Relaxed structures: amorphous SiO2/HfO2 with an oxide layer of 75% Ce and 25% La

Each slab has the added oxide between SiO2 below and HfO2 above. Learned potentials melted, quenched and relaxed it. DFT then relaxed only its middle, for up to 12 steps.

A slab (Ce6Hf24La2O111Si24), relaxed in r2SCAN:
167
Lattice="10.5 0 0 0 10.5 0 0 0 30" pbc="T T F"
O 8.124 0.929 5.475
O 7.974 6.078 5.619
O 0.269 1.223 5.747
O 9.106 3.44 5.676
O 7.489 8.835 5.692
O 5.513 0.102 5.789
Si 9.298 1.867 6.114
Si 7.098 10.354 6.137
O 2.879 0.58 6.288
O 4.642 2.486 6.38
Si 8.251 4.642 6.398
O 5.643 7.14 6.413
Si 7.268 7.373 6.373
O 6.774 4.021 6.598
O 4.247 4.987 6.635
O 1.047 9.253 6.552
Si 1.318 0.357 6.668
Si 4.408 0.924 6.672
O 2.831 7.26 6.732
Si 5.257 3.793 7.067
Si 4.265 6.544 7.055
Si 1.547 7.996 7.458
O 7.22 0.104 7.749
O 9.171 1.807 7.734
O 0.276 7.023 7.741
O 9.016 5.047 7.787
O 8.074 7.434 7.806
O 1.049 0.831 8.205
O 4.71 0.629 8.262
Si 9.333 6.546 8.361
O 5.75 8.758 8.566
O 5.366 3.629 8.679
O 4.401 6.579 8.677
Si 6.03 10.327 8.803
Si 10.263 1.562 8.886
O 2.059 8.61 8.866
O 2.837 3.448 9.239
O 0.38 2.939 9.443
Si 5.074 7.715 9.625
Si 4.334 3.467 9.888
O 9.442 6.688 9.964
O 9.454 0.965 10.15
O 6.296 0.051 10.354
Si 1.671 3.158 10.377
Si 2.279 8.452 10.444
O 3.848 8.171 10.552
O 4.787 2.133 10.675
O 6.133 7.464 10.827
O 1.365 7.228 11.003
O 4.304 4.595 11.075
Si 10.272 7.054 11.315
O 2.113 9.801 11.295
Si 5.937 1.259 11.378
O 2.104 1.998 11.447
O 1.32 4.4 11.366
Si 8.927 1.695 11.512
O 7.34 2.033 11.562
O 9.564 3.143 11.805
O 9.873 8.526 11.885
Si 0.073 4.281 12.413
O 9.968 5.825 12.364
Si 5.777 7.695 12.428
O 9.153 0.539 12.62
Si 4.689 4.697 12.633
Ce 2.921 0.525 12.805
O 5.312 0.745 12.76
O 5.374 6.143 12.876
Si 9.974 9.688 13.011
O 4.568 8.578 13.063
O 5.787 3.682 13.21
O 7.194 7.915 13.166
O 0.928 10.174 13.602
O 3.504 4.68 13.82
O 0.389 3.796 13.902
O 9.312 9.123 14.364
Ce 7.052 5.286 14.516
O 3.853 2.128 14.582
O 8.165 3.495 14.701
La 6.485 1.597 14.834
Si 3.974 3.693 15.042
Hf 7.509 8.413 15.129
La 3.694 8.007 15.168
O 9.44 1.149 15.43
O 8.66 6.435 15.429
O 6.043 7 15.412
O 2.921 10.272 15.396
O 6.343 9.91 15.473
Hf 9.992 3.089 15.589
O 5.398 4.186 15.775
Ce 0.241 10.172 16.026
O 1.083 8.06 16.127
O 3.159 3.596 16.449
O 0.605 4.724 16.461
Hf 3.246 1.319 16.609
O 1.227 1.895 16.674
O 8.817 8.739 16.78
O 5.175 1.871 16.904
Ce 10.183 6.687 16.862
O 8.856 3.288 17.262
O 4.159 7.948 17.328
Hf 5.011 3.74 17.921
Ce 1.602 3.816 18.214
O 3.196 0.082 18.33
O 10.07 0.004 18.405
O 3.466 5.145 18.462
O 6.616 5.133 18.453
O 6.892 0.012 18.558
Ce 5.015 9.129 18.641
Hf 8.495 9.192 18.697
O 3.539 2.608 18.848
O 10.141 4.95 18.808
Hf 8.235 3.892 18.974
O 9.579 7.55 19.022
O 6.941 7.923 19.093
O 6.359 2.793 19.215
O 1.216 2.229 19.745
O 1.613 7.264 19.657
Hf 2.998 1.068 20.07
O 8.694 2.276 20.124
Hf 10.281 0.917 20.152
Hf 6.866 1.148 20.166
Hf 3.208 6.212 20.155
Hf 6.456 6.289 20.158
Hf 10.485 6.287 20.246
O 4.716 7.558 20.209
O 4.944 0.229 20.529
O 8.335 5.31 20.621
O 8.498 10.211 20.64
O 1.557 4.944 20.692
O 4.963 5.016 20.711
O 1.47 10.35 20.698
O 3.211 1.013 22.307
O 6.711 1.013 22.309
O 10.211 1.006 22.311
O 3.212 6.264 22.312
O 6.71 6.266 22.315
O 10.215 6.256 22.315
O 3.212 3.738 22.508
O 6.715 3.739 22.503
O 10.213 3.73 22.505
O 3.212 8.987 22.51
O 6.711 8.987 22.508
O 10.212 8.98 22.496
Hf 1.462 4.851 22.797
Hf 4.963 4.856 22.793
Hf 8.465 4.854 22.796
Hf 1.46 10.1 22.789
Hf 4.961 10.104 22.795
Hf 8.462 10.102 22.79
Hf 3.211 2.265 23.893
Hf 6.712 2.269 23.892
Hf 10.211 2.263 23.896
Hf 3.211 7.515 23.899
Hf 6.711 7.519 23.899
Hf 10.212 7.517 23.894
O 1.46 0.97 24.261
O 4.959 0.975 24.264
O 8.46 0.972 24.263
O 1.46 3.412 24.325
O 4.964 3.416 24.317
O 8.462 3.415 24.322
O 1.464 6.223 24.269
O 4.96 6.225 24.267
O 8.462 6.225 24.268
O 1.456 8.665 24.32
O 4.962 8.667 24.327
O 8.465 8.667 24.319

A slab (Ce6Hf24La2O111Si24), relaxed in r2SCAN:
167
Lattice="10.5 0 0 0 10.5 0 0 0 30" pbc="T T F"
O 7.371 4.934 5.499
O 4.651 5.591 5.471
O 1.428 1.684 5.746
O 9.384 2.866 5.741
O 2.756 3.813 5.707
O 6.246 7.569 5.686
O 9.777 0.232 6.011
Si 6.162 5.963 5.988
O 4.251 1.66 6.173
Si 10.389 1.69 6.315
Si 8.045 3.649 6.327
Si 3.29 5.213 6.29
O 2.093 6.323 6.302
O 6.211 10.37 6.312
Si 2.782 2.344 6.395
O 6.855 2.518 6.351
O 8.3 8.687 6.459
O 0.492 8.458 6.649
Si 6.706 8.83 6.632
Si 5.757 1.38 6.786
Si 9.676 9.382 6.894
Si 1.117 7.121 7.341
O 6.214 5.723 7.594
O 8.59 4.231 7.767
O 3.717 4.89 7.82
O 10.267 6.33 7.827
O 10.495 1.789 7.946
O 2.528 2.356 8.014
O 6.161 8.542 8.129
O 5.701 1.542 8.399
O 9.468 9.701 8.465
O 0.676 4.146 8.631
Si 9.78 4.975 8.593
Si 5.046 5.304 8.626
O 2.06 7.514 8.612
Si 1.121 2.605 8.788
O 5.41 3.951 9.52
O 3.63 9.616 9.451
O 4.912 6.658 9.553
Si 6.007 7.897 9.605
Si 5.916 2.389 9.75
Si 2.378 8.613 9.761
O 1.153 9.651 9.85
Si 10.068 9.433 9.948
O 9.245 5.328 10.09
O 7.375 7.191 10.069
O 0.789 2.228 10.318
O 7.441 2.468 10.311
O 9.846 7.886 10.449
O 5.09 1.307 10.677
O 5.72 9.104 10.678
Si 4.553 10.264 10.658
Si 8.733 6.741 10.784
O 2.497 7.759 11.132
O 9.524 10.458 11.065
Ce 9.339 2.17 11.271
O 3.582 10.254 11.951
O 1.628 4.901 12.143
O 8.583 6.54 12.373
Hf 1.669 6.837 12.62
O 1.362 0.884 12.944
O 10.084 3.331 12.944
Si 2.985 0.832 13.012
O 3.686 2.252 12.986
O 8.306 0.775 13.138
O 0.293 8.139 13.319
Si 0.871 4.193 13.406
Ce 10.232 10.254 13.628
O 5.744 0.475 13.881
O 3.072 6.617 14.01
Si 7.138 1.226 14.137
O 7.072 2.836 14.085
O 4.985 8.522 14.091
O 0.417 5.623 14.158
O 3.247 0.027 14.464
La 4.526 3.66 14.482
Ce 9.056 6.837 14.486
O 1.838 3.545 14.551
Si 4.764 9.994 14.724
Si 4.363 7.218 14.806
O 5.5 6.075 14.884
O 9.219 9.458 15.263
O 9.941 1.703 15.397
O 8.357 5.022 15.455
O 7.386 1.019 15.798
Hf 8.363 3.095 15.843
O 3.974 2.119 16.23
O 3.696 7.69 16.23
O 0.039 7.226 16.258
O 5.165 9.996 16.3
O 3.516 4.806 16.413
Ce 1.905 5.931 16.371
Ce 1.593 2.296 16.496
O 6.384 3.361 16.561
O 7.982 7.327 16.619
Hf 9.251 0.238 16.901
O 0.443 4.194 16.947
Ce 6.359 5.654 17.007
Hf 5.592 1.498 17.165
O 0.76 0.475 17.296
Si 9.401 7.452 17.419
O 8.843 2.288 17.681
Hf 4.238 8.827 17.972
O 9.594 8.923 18.059
O 4.266 0.414 18.413
O 5.135 7.013 18.365
O 7.947 0.125 18.498
O 9.644 6.297 18.511
O 7.364 5.139 18.571
O 1.754 5.849 18.68
O 1.546 2.673 18.757
O 2.528 8.585 18.904
Hf 0.463 4.317 18.968
O 6.162 2.058 19.098
La 1.558 0.307 19.646
Hf 8.236 1.95 19.639
O 5.21 9.064 19.849
O 9.183 3.777 19.873
O 7.677 7.762 19.976
Hf 8.811 9.4 20.041
Hf 5.229 0.561 20.242
Hf 8.532 5.828 20.18
O 9.822 0.775 20.285
Hf 1.631 7.184 20.275
Hf 5.433 7.109 20.383
O 0.207 8.7 20.44
O 0.121 5.769 20.784
O 3.521 6.48 20.769
O 7.19 0.38 20.869
O 3.414 0.582 20.929
O 6.698 5.625 20.942
O 1.71 1.914 22.5
O 5.205 1.912 22.494
O 8.713 1.915 22.492
O 1.71 7.162 22.497
O 5.208 7.163 22.497
O 8.711 7.166 22.494
O 1.708 4.64 22.69
O 5.205 4.641 22.686
O 8.707 4.643 22.687
O 1.711 9.889 22.688
O 5.207 9.891 22.692
O 8.71 9.895 22.688
Hf 3.458 0.51 22.986
Hf 6.958 0.509 22.979
Hf 10.461 0.511 22.981
Hf 3.457 5.761 22.982
Hf 6.957 5.76 22.98
Hf 10.457 5.76 22.98
Hf 1.708 3.176 24.082
Hf 5.206 3.175 24.075
Hf 8.708 3.174 24.075
Hf 1.708 8.425 24.08
Hf 5.208 8.424 24.081
Hf 8.709 8.427 24.076
O 6.959 1.885 24.445
O 6.96 7.136 24.448
O 10.459 7.137 24.448
O 3.459 1.887 24.454
O 10.458 1.886 24.452
O 3.458 4.328 24.508
O 6.955 4.325 24.501
O 10.456 4.327 24.506
O 3.458 7.135 24.452
O 3.457 9.577 24.512
O 6.958 9.576 24.505
O 10.459 9.578 24.506

A slab (Ce6Hf24La2O111Si24), relaxed in r2SCAN:
167
Lattice="10.5 0 0 0 10.5 0 0 0 30" pbc="T T F"
O 0.847 8.879 5.396
O 0.932 1.259 5.612
O 0.265 6.257 5.723
O 2.784 7.264 5.739
Si 1.23 7.497 6.167
Si 0.783 10.255 6.248
O 1.045 3.868 6.317
O 5.348 8.243 6.349
O 8.918 4.305 6.386
O 4.71 5.647 6.476
Si 10.377 4.962 6.63
Si 4.135 7.156 6.596
Si 1.398 2.364 6.741
O 9.794 10.191 6.844
O 8.168 1.87 6.967
O 2.973 2.084 7.043
O 4.761 0.127 7.133
O 6.418 3.913 7.164
Si 7.937 3.423 7.34
O 7.31 9.97 7.349
O 2.071 10.156 7.266
Si 5.804 9.42 7.417
Si 8.584 0.428 7.591
Si 3.33 0.616 7.672
Si 5.347 4.935 7.792
O 1.03 7.616 7.796
O 0.608 2.029 8.122
O 10.328 5.417 8.192
O 3.703 7.353 8.154
O 4.253 4.157 8.701
O 5.888 6.121 8.814
O 8.192 3.64 8.914
O 5.713 8.797 8.921
Si 0.256 6.779 8.961
O 9.165 0.664 9.113
Si 4.938 7.411 9.211
O 3.46 0.611 9.28
Si 10.489 1.572 9.53
O 9.515 7.357 9.789
O 1.452 6.412 10.057
Si 4.338 3.793 10.263
O 1.164 0.857 10.412
O 10.189 2.887 10.352
Si 7.503 4.088 10.38
O 5.929 3.639 10.549
Si 2.761 1.095 10.635
O 7.608 5.71 10.634
O 4.317 7.408 10.692
O 3.466 2.55 10.766
Si 8.898 6.576 11.1
O 3.651 4.982 11.161
Si 2.038 5.601 11.322
O 8.25 3.404 11.637
O 1.39 4.149 11.585
Si 10.243 3.822 11.686
O 9.885 5.439 11.667
O 6.362 8.282 11.84
O 3.162 0.333 11.978
Si 4.949 7.594 12.175
O 8.787 7.72 12.234
O 2.28 6.312 12.759
Si 7.55 8.515 12.922
O 4.064 8.663 13.039
O 10.219 3.058 13.117
O 5.107 6.269 13.079
O 7.606 10.083 13.264
La 8.216 1.827 13.448
Si 3.664 10.23 13.381
Hf 3.687 4.738 13.466
O 10.177 0.568 14.013
O 4.902 0.524 14.074
O 2.867 3.017 14.115
O 5.355 3.885 14.333
O 7.144 7.804 14.334
O 2.498 9.984 14.478
Ce 0.863 2.53 14.987
Ce 2.486 7.833 15.073
O 3.351 5.726 15.159
Si 10.108 10.22 15.372
O 9.011 2.766 15.514
La 5.917 5.993 15.524
Ce 6.199 9.553 15.534
O 0.095 8.665 15.615
O 4.633 8.112 15.691
Ce 4.486 2.339 15.783
O 8.555 9.991 15.896
O 0.897 4.39 16.051
O 0.41 0.711 16.412
O 5.325 0.536 16.701
O 2.536 2.292 16.655
Si 8.44 2.918 17.027
O 4.674 4.325 17
O 1.986 7.211 17.03
O 7.205 7.563 17.024
O 7.469 4.263 17.093
Hf 9.066 8.388 17.168
O 7.445 1.682 17.321
Ce 2.422 4.821 17.326
O 9.638 2.78 18.188
O 9.916 6.906 18.327
Ce 1.316 1.093 18.463
O 7.838 9.467 18.473
O 10.365 9.475 18.5
O 2.457 9.665 18.486
O 5.025 2.437 18.601
Hf 6.088 4.416 18.642
O 4.996 6.364 18.585
Hf 6.402 0.89 18.83
O 5.329 9.581 18.829
Hf 1.332 7.929 18.88
O 2.269 3.147 19.08
Hf 6.509 7.843 19.066
O 2.124 5.931 19.263
O 7.375 5.879 19.39
O 7.249 3.184 19.708
Hf 3.796 9.729 20.146
O 7.899 0.82 20.22
Hf 3.812 2.563 20.201
Hf 9.059 2.647 20.177
Hf 3.824 6.349 20.242
Hf 9.17 6.298 20.165
Hf 9.109 9.706 20.162
O 2.643 0.903 20.281
O 2.673 8.059 20.421
O 10.399 0.982 20.505
O 4.774 4.461 20.509
O 7.948 8.024 20.499
O 9.976 4.467 20.624
O 5.148 0.926 20.671
O -0.001 7.922 20.652
O 5.168 7.897 20.708
O 3.942 2.706 22.316
O 9.189 2.704 22.313
O 3.937 6.197 22.318
O 9.187 6.197 22.32
O 3.941 9.697 22.32
O 9.189 9.694 22.318
O 1.215 2.7 22.513
O 6.466 2.699 22.508
O 1.212 6.199 22.521
O 6.464 6.198 22.515
O 1.215 9.697 22.516
O 6.465 9.698 22.513
Hf 0.103 0.949 22.8
Hf 5.353 0.949 22.802
Hf 0.1 4.448 22.805
Hf 5.349 4.448 22.801
Hf 0.1 7.948 22.808
Hf 5.35 7.946 22.802
Hf 2.687 2.699 23.9
Hf 7.937 2.699 23.897
Hf 2.686 6.197 23.905
Hf 7.935 6.197 23.903
Hf 2.686 9.697 23.903
Hf 7.935 9.697 23.901
O 1.54 0.949 24.326
O 3.98 0.951 24.272
O 6.79 0.95 24.326
O 9.229 0.951 24.267
O 1.537 4.447 24.332
O 3.978 4.448 24.275
O 6.787 4.447 24.326
O 9.229 4.447 24.277
O 3.977 7.947 24.273
O 6.787 7.949 24.329
O 9.227 7.948 24.278
O 1.537 7.95 24.336
